Relaxed structures from a DFT study of Fe on Cu's site in Cu (Fm-3m)

They can include metastable forms and reference structures, such as a clean host or a free molecule. Learned potentials proposed many of the starting structures, and made any amorphous part.

A periodic cell (Cu215Fe, net moment 3.3 μB), relaxed in r2SCAN:
216
Lattice="0 10.7276 10.7276 10.7276 0 10.7276 10.7276 10.7276 0" pbc="T T T"
Fe 0 0 0
Cu 1.794 1.794 0
Cu 3.579 3.579 0
Cu 5.364 5.364 0
Cu 7.148 7.148 0
Cu 8.934 8.934 0
Cu 1.794 0 1.794
Cu 0 1.794 1.794
Cu 3.579 1.79 1.79
Cu 1.79 3.579 1.79
Cu 5.365 3.576 1.788
Cu 3.576 5.365 1.788
Cu 7.151 5.363 1.788
Cu 8.938 7.149 1.79
Cu 5.363 7.151 1.788
Cu 7.149 8.938 1.79
Cu 10.728 8.934 1.794
Cu 8.934 10.728 1.794
Cu 3.579 0 3.579
Cu 1.79 1.79 3.579
Cu 5.365 1.788 3.576
Cu 0 3.579 3.579
Cu 3.577 3.577 3.577
Cu 7.152 3.576 3.576
Cu 1.788 5.365 3.576
Cu 5.364 5.364 3.576
Cu 8.939 5.363 3.576
Cu 10.728 7.148 3.579
Cu 3.576 7.152 3.576
Cu 7.151 7.151 3.577
Cu 5.363 8.939 3.576
Cu 8.938 8.938 3.579
Cu 12.517 8.938 3.579
Cu 7.148 10.728 3.579
Cu 10.728 10.728 3.577
Cu 8.938 12.517 3.579
Cu 5.364 0 5.364
Cu 3.576 1.788 5.365
Cu 7.151 1.788 5.363
Cu 1.788 3.576 5.365
Cu 5.364 3.576 5.364
Cu 8.939 3.576 5.363
Cu 0 5.364 5.364
Cu 3.576 5.364 5.364
Cu 7.151 5.364 5.364
Cu 10.728 5.364 5.364
Cu 1.788 7.151 5.363
Cu 5.364 7.151 5.364
Cu 8.939 7.151 5.365
Cu 12.516 7.151 5.365
Cu 3.576 8.939 5.363
Cu 7.151 8.939 5.365
Cu 10.728 8.939 5.364
Cu 14.304 8.939 5.365
Cu 5.364 10.728 5.364
Cu 8.939 10.728 5.364
Cu 12.516 10.728 5.364
Cu 7.151 12.516 5.365
Cu 10.728 12.516 5.364
Cu 8.939 14.304 5.365
Cu 7.148 0 7.148
Cu 8.938 1.79 7.149
Cu 10.728 3.579 7.148
Cu 0 7.148 7.148
Cu 1.79 8.938 7.149
Cu 3.579 10.728 7.148
Cu 5.363 1.788 7.151
Cu 3.576 3.576 7.152
Cu 7.151 3.577 7.151
Cu 1.788 5.363 7.151
Cu 5.364 5.364 7.151
Cu 8.939 5.365 7.151
Cu 12.516 5.365 7.151
Cu 3.577 7.151 7.151
Cu 7.152 7.152 7.152
Cu 10.728 7.152 7.152
Cu 14.303 7.152 7.152
Cu 5.365 8.939 7.151
Cu 8.94 8.94 7.152
Cu 12.515 8.94 7.152
Cu 16.091 8.939 7.151
Cu 7.152 10.728 7.152
Cu 10.728 10.728 7.151
Cu 14.303 10.728 7.152
Cu 5.365 12.516 7.151
Cu 8.94 12.515 7.152
Cu 12.515 12.515 7.152
Cu 7.152 14.303 7.152
Cu 10.728 14.303 7.152
Cu 8.939 16.091 7.151
Cu 8.934 0 8.934
Cu 7.149 1.79 8.938
Cu 10.728 1.794 8.934
Cu 5.363 3.576 8.939
Cu 8.938 3.579 8.938
Cu 12.517 3.579 8.938
Cu 3.576 5.363 8.939
Cu 7.151 5.365 8.939
Cu 10.728 5.364 8.939
Cu 14.304 5.365 8.939
Cu 1.79 7.149 8.938
Cu 5.365 7.151 8.939
Cu 8.94 7.152 8.94
Cu 12.515 7.152 8.94
Cu 16.091 7.151 8.939
Cu 0 8.934 8.934
Cu 3.579 8.938 8.938
Cu 7.152 8.94 8.94
Cu 10.728 8.94 8.94
Cu 14.303 8.94 8.94
Cu 17.876 8.938 8.938
Cu 1.794 10.728 8.934
Cu 5.364 10.728 8.939
Cu 8.94 10.728 8.94
Cu 12.515 10.728 8.94
Cu 16.091 10.728 8.939
Cu 3.579 12.517 8.938
Cu 7.152 12.515 8.94
Cu 10.728 12.515 8.94
Cu 14.303 12.515 8.94
Cu 5.365 14.304 8.939
Cu 8.94 14.303 8.94
Cu 12.515 14.303 8.94
Cu 7.151 16.091 8.939
Cu 10.728 16.091 8.939
Cu 8.938 17.876 8.938
Cu 8.934 1.794 10.728
Cu 7.148 3.579 10.728
Cu 10.728 3.577 10.728
Cu 5.364 5.364 10.728
Cu 8.939 5.364 10.728
Cu 12.516 5.364 10.728
Cu 3.579 7.148 10.728
Cu 7.152 7.152 10.728
Cu 10.728 7.151 10.728
Cu 14.303 7.152 10.728
Cu 1.794 8.934 10.728
Cu 5.364 8.939 10.728
Cu 8.94 8.94 10.728
Cu 12.515 8.94 10.728
Cu 16.091 8.939 10.728
Cu 3.577 10.728 10.728
Cu 7.151 10.728 10.728
Cu 10.728 10.728 10.728
Cu 14.304 10.728 10.728
Cu 17.879 10.728 10.728
Cu 5.364 12.516 10.728
Cu 8.94 12.515 10.728
Cu 12.515 12.515 10.728
Cu 16.091 12.516 10.728
Cu 7.152 14.303 10.728
Cu 10.728 14.304 10.728
Cu 14.303 14.303 10.728
Cu 8.939 16.091 10.728
Cu 12.516 16.091 10.728
Cu 10.728 17.879 10.728
Cu 8.938 3.579 12.517
Cu 7.151 5.365 12.516
Cu 10.728 5.364 12.516
Cu 5.365 7.151 12.516
Cu 8.94 7.152 12.515
Cu 12.515 7.152 12.515
Cu 3.579 8.938 12.517
Cu 7.152 8.94 12.515
Cu 10.728 8.94 12.515
Cu 14.303 8.94 12.515
Cu 5.364 10.728 12.516
Cu 8.94 10.728 12.515
Cu 12.515 10.728 12.515
Cu 16.091 10.728 12.516
Cu 7.152 12.515 12.515
Cu 10.728 12.515 12.515
Cu 14.303 12.515 12.515
Cu 17.876 12.517 12.517
Cu 8.94 14.303 12.515
Cu 12.515 14.303 12.515
Cu 16.091 14.304 12.516
Cu 10.728 16.091 12.516
Cu 14.304 16.091 12.516
Cu 12.517 17.876 12.517
Cu 8.939 5.365 14.304
Cu 7.152 7.152 14.303
Cu 10.728 7.152 14.303
Cu 5.365 8.939 14.304
Cu 8.94 8.94 14.303
Cu 12.515 8.94 14.303
Cu 7.152 10.728 14.303
Cu 10.728 10.728 14.304
Cu 14.303 10.728 14.303
Cu 8.94 12.515 14.303
Cu 12.515 12.515 14.303
Cu 16.091 12.516 14.304
Cu 10.728 14.303 14.303
Cu 14.303 14.303 14.303
Cu 17.878 14.304 14.304
Cu 12.516 16.091 14.304
Cu 16.091 16.091 14.304
Cu 14.304 17.878 14.304
Cu 8.939 7.151 16.091
Cu 7.151 8.939 16.091
Cu 10.728 8.939 16.091
Cu 8.939 10.728 16.091
Cu 12.516 10.728 16.091
Cu 10.728 12.516 16.091
Cu 14.304 12.516 16.091
Cu 12.516 14.304 16.091
Cu 16.091 14.304 16.091
Cu 14.304 16.091 16.091
Cu 17.879 16.091 16.091
Cu 16.091 17.879 16.091
Cu 8.938 8.938 17.876
Cu 10.728 10.728 17.879
Cu 12.517 12.517 17.876
Cu 14.304 14.304 17.878
Cu 16.091 16.091 17.879
Cu 17.878 17.878 17.878
